Relaxed surfaces of SnSbNi6 (P-6m2)

Miller indices refer to the conventional cell with roughly a = 5.2 Å, c = 4.2 Å. A slab's termination, or an adsorbate's site, needn't be the most stable one. Unless it was free, the lattice is the bulk crystal's, which may come from another functional.

A (10-10) slab (12 Ni, 2 Sb and 2 Sn atoms), relaxed in RPBE with the first 8 atoms held:
16
Lattice="4.3118 0 0 0 5.3482 0 0 0 21.9994" pbc="T T F"
Sb 2.156 0 5.833
Ni 2.156 2.674 6.105
Ni 0 1.388 6.685
Ni 0 3.96 6.685
Ni 2.156 1.386 8.177
Ni 2.156 3.962 8.177
Ni 0 2.674 8.934
Sn 0 0 8.978
Sb 2.156 2.674 10.547
Ni 2.156 0 10.571
Ni 0 1.333 11.298
Ni 0 4.015 11.298
Ni 2.156 1.275 12.814
Ni 2.156 4.073 12.814
Ni 0 0 13.349
Sn 0 2.674 13.711

A (10-10) slab with H added as an adsorbate (1 H, 24 Ni, 4 Sb and 4 Sn atoms), relaxed in RPBE with the first 16 atoms held:
33
Lattice="4.3118 5.3482 0 -4.3118 5.3482 0 0 0 21.9994" pbc="T T F"
Sb -2.156 5.348 5.833
Sb 2.156 5.348 5.833
Ni -2.156 2.674 6.105
Ni 2.156 2.674 6.105
Ni 0 1.388 6.685
Ni 0 3.96 6.685
Ni 0 6.736 6.685
Ni 0 9.308 6.685
Ni -2.156 3.962 8.177
Ni 2.156 3.962 8.177
Ni -2.156 6.734 8.177
Ni 2.156 6.734 8.177
Ni 0 2.674 8.934
Ni 0 8.022 8.934
Sn 0 0 8.978
Sn 0 5.348 8.978
Sb 2.155 2.679 10.553
Ni -2.157 5.35 10.556
Ni 2.159 5.35 10.567
Sb 2.156 8.02 10.553
Ni -0.006 1.329 11.304
Ni 0.002 4.025 11.301
Ni 0.002 6.673 11.299
Ni -0.006 9.368 11.303
Ni -2.14 4.074 12.8
Ni -2.142 6.626 12.8
Ni 2.172 4.068 12.869
Ni 2.171 6.632 12.866
Ni -4.266 5.349 13.367
Ni 0.001 5.348 13.403
Sn 0.004 2.667 13.705
Sn 0.004 8.031 13.705
H 1.634 5.35 13.857

A (10-10) slab with H added as an adsorbate (1 H, 24 Ni, 4 Sb and 4 Sn atoms), relaxed in RPBE with the first 16 atoms held:
33
Lattice="4.3118 5.3482 0 -4.3118 5.3482 0 0 0 21.9994" pbc="T T F"
Sn 0 2.674 5.794
Sn 0 8.022 5.794
Ni 0 0 6.119
Ni 0 5.348 6.119
Ni -2.156 4.07 6.69
Ni 2.156 4.07 6.69
Ni -2.156 6.627 6.69
Ni 2.156 6.627 6.69
Ni 0 1.299 8.184
Ni 0 4.049 8.184
Ni 0 6.647 8.184
Ni 0 9.397 8.184
Ni -2.156 5.348 8.921
Ni 2.156 5.348 8.921
Sb -2.156 2.674 8.978
Sb 2.156 2.674 8.978
Sn -0.001 0.003 10.54
Sn -0.001 5.345 10.54
Ni 0.004 2.674 10.553
Ni -0.003 8.022 10.55
Ni -2.156 3.988 11.307
Ni 2.151 3.992 11.314
Ni -2.161 6.705 11.314
Ni 2.156 6.709 11.307
Ni 0.017 6.737 12.809
Ni 0.017 9.308 12.809
Ni 0.018 1.375 12.868
Ni 0.018 3.973 12.868
Ni -2.15 2.674 13.409
Ni -2.11 8.022 13.381
Sb 2.16 5.336 13.67
Sb -2.151 5.36 13.67
H -0.507 2.674 13.829

A (10-10) slab with H added as an adsorbate (1 H, 24 Ni, 4 Sb and 4 Sn atoms), relaxed in RPBE with the first 16 atoms held:
33
Lattice="4.3118 5.3482 0 -4.3118 5.3482 0 0 0 21.9994" pbc="T T F"
Sb -2.156 5.348 5.833
Sb 2.156 5.348 5.833
Ni -2.156 2.674 6.105
Ni 2.156 2.674 6.105
Ni 0 1.388 6.685
Ni 0 3.96 6.685
Ni 0 6.736 6.685
Ni 0 9.308 6.685
Ni -2.156 3.962 8.177
Ni 2.156 3.962 8.177
Ni -2.156 6.734 8.177
Ni 2.156 6.734 8.177
Ni 0 2.674 8.934
Ni 0 8.022 8.934
Sn 0 0 8.978
Sn 0 5.348 8.978
Sb 2.156 2.674 10.548
Ni -2.156 5.348 10.551
Ni 2.156 5.348 10.562
Sb 2.156 8.02 10.551
Ni -0.001 1.322 11.305
Ni 0 4.024 11.305
Ni 0.001 6.67 11.305
Ni 0 9.372 11.305
Ni -2.156 4.083 12.805
Ni -2.156 6.611 12.804
Ni 2.156 4.05 12.858
Ni 2.156 6.646 12.86
Ni 0.016 5.346 13.399
Ni 4.296 5.346 13.399
Sn 0.001 2.672 13.7
Sn -0.001 8.02 13.7
H 2.156 5.346 13.878

A (10-10) slab with H added as an adsorbate (1 H, 24 Ni, 4 Sb and 4 Sn atoms), relaxed in RPBE with the first 16 atoms held:
33
Lattice="4.3118 5.3482 0 -4.3118 5.3482 0 0 0 21.9994" pbc="T T F"
Sb -2.156 5.348 5.833
Sb 2.156 5.348 5.833
Ni -2.156 2.674 6.105
Ni 2.156 2.674 6.105
Ni 0 1.388 6.685
Ni 0 3.96 6.685
Ni 0 6.736 6.685
Ni 0 9.308 6.685
Ni -2.156 3.962 8.177
Ni 2.156 3.962 8.177
Ni -2.156 6.734 8.177
Ni 2.156 6.734 8.177
Ni 0 2.674 8.934
Ni 0 8.022 8.934
Sn 0 0 8.978
Sn 0 5.348 8.978
Sb -2.156 2.674 10.554
Sb 2.156 2.674 10.554
Ni -2.161 5.348 10.569
Ni 2.161 5.348 10.569
Ni 0 1.315 11.304
Ni 0 4.019 11.291
Ni 0 6.677 11.292
Ni 0 9.381 11.305
Ni -2.147 4.075 12.814
Ni 2.147 4.075 12.814
Ni -2.147 6.621 12.814
Ni 2.147 6.621 12.814
Ni 0 5.348 13.351
Ni 0 0 13.451
Sn 0 2.661 13.698
Sn 0 8.035 13.699
H 0 0.002 14.94

A (10-10) slab with Cl added as an adsorbate (1 Cl, 24 Ni, 4 Sb and 4 Sn atoms), relaxed in RPBE with the first 16 atoms held:
33
Lattice="4.3118 5.3482 0 -4.3118 5.3482 0 0 0 21.9994" pbc="T T F"
Sb -2.156 5.348 5.833
Sb 2.156 5.348 5.833
Ni -2.156 2.674 6.105
Ni 2.156 2.674 6.105
Ni 0 1.388 6.685
Ni 0 3.96 6.685
Ni 0 6.736 6.685
Ni 0 9.308 6.685
Ni -2.156 3.962 8.177
Ni 2.156 3.962 8.177
Ni -2.156 6.734 8.177
Ni 2.156 6.734 8.177
Ni 0 2.674 8.934
Ni 0 8.022 8.934
Sn 0 0 8.978
Sn 0 5.348 8.978
Sb -2.154 8.019 10.546
Sb 2.154 8.019 10.546
Ni -2.165 5.339 10.559
Ni 2.165 5.339 10.559
Ni 0 1.304 11.337
Ni 0 4.025 11.261
Ni 0 6.677 11.271
Ni 0 9.402 11.358
Ni -2.146 4.051 12.802
Ni 2.146 4.051 12.802
Ni -2.16 6.606 12.788
Ni 2.16 6.606 12.788
Ni 0 5.341 13.316
Ni 0 10.643 13.533
Sn 0 2.699 13.696
Sn 0 7.974 13.687
Cl 0 0.67 15.658

A (10-10) slab with Cl added as an adsorbate (1 Cl, 24 Ni, 4 Sb and 4 Sn atoms), relaxed in RPBE with the first 16 atoms held:
33
Lattice="4.3118 5.3482 0 -4.3118 5.3482 0 0 0 21.9994" pbc="T T F"
Sn 0 2.674 5.794
Sn 0 8.022 5.794
Ni 0 0 6.119
Ni 0 5.348 6.119
Ni -2.156 4.07 6.69
Ni 2.156 4.07 6.69
Ni -2.156 6.627 6.69
Ni 2.156 6.627 6.69
Ni 0 1.299 8.184
Ni 0 4.049 8.184
Ni 0 6.647 8.184
Ni 0 9.397 8.184
Ni -2.156 5.348 8.921
Ni 2.156 5.348 8.921
Sb -2.156 2.674 8.978
Sb 2.156 2.674 8.978
Sn 0 0 10.539
Sn 0 5.348 10.539
Ni -0.008 2.674 10.554
Ni 0.008 8.022 10.553
Ni 2.156 3.983 11.281
Ni -2.156 6.713 11.282
Ni -2.156 3.962 11.353
Ni 2.156 6.736 11.353
Ni -0.008 1.395 12.809
Ni -0.007 3.953 12.808
Ni 0.007 6.744 12.807
Ni 0.006 9.3 12.807
Ni 2.155 2.674 13.352
Sb 2.156 5.304 13.618
Sb -2.156 5.393 13.619
Ni 2.152 8.025 13.574
Cl 2.12 8.007 15.759
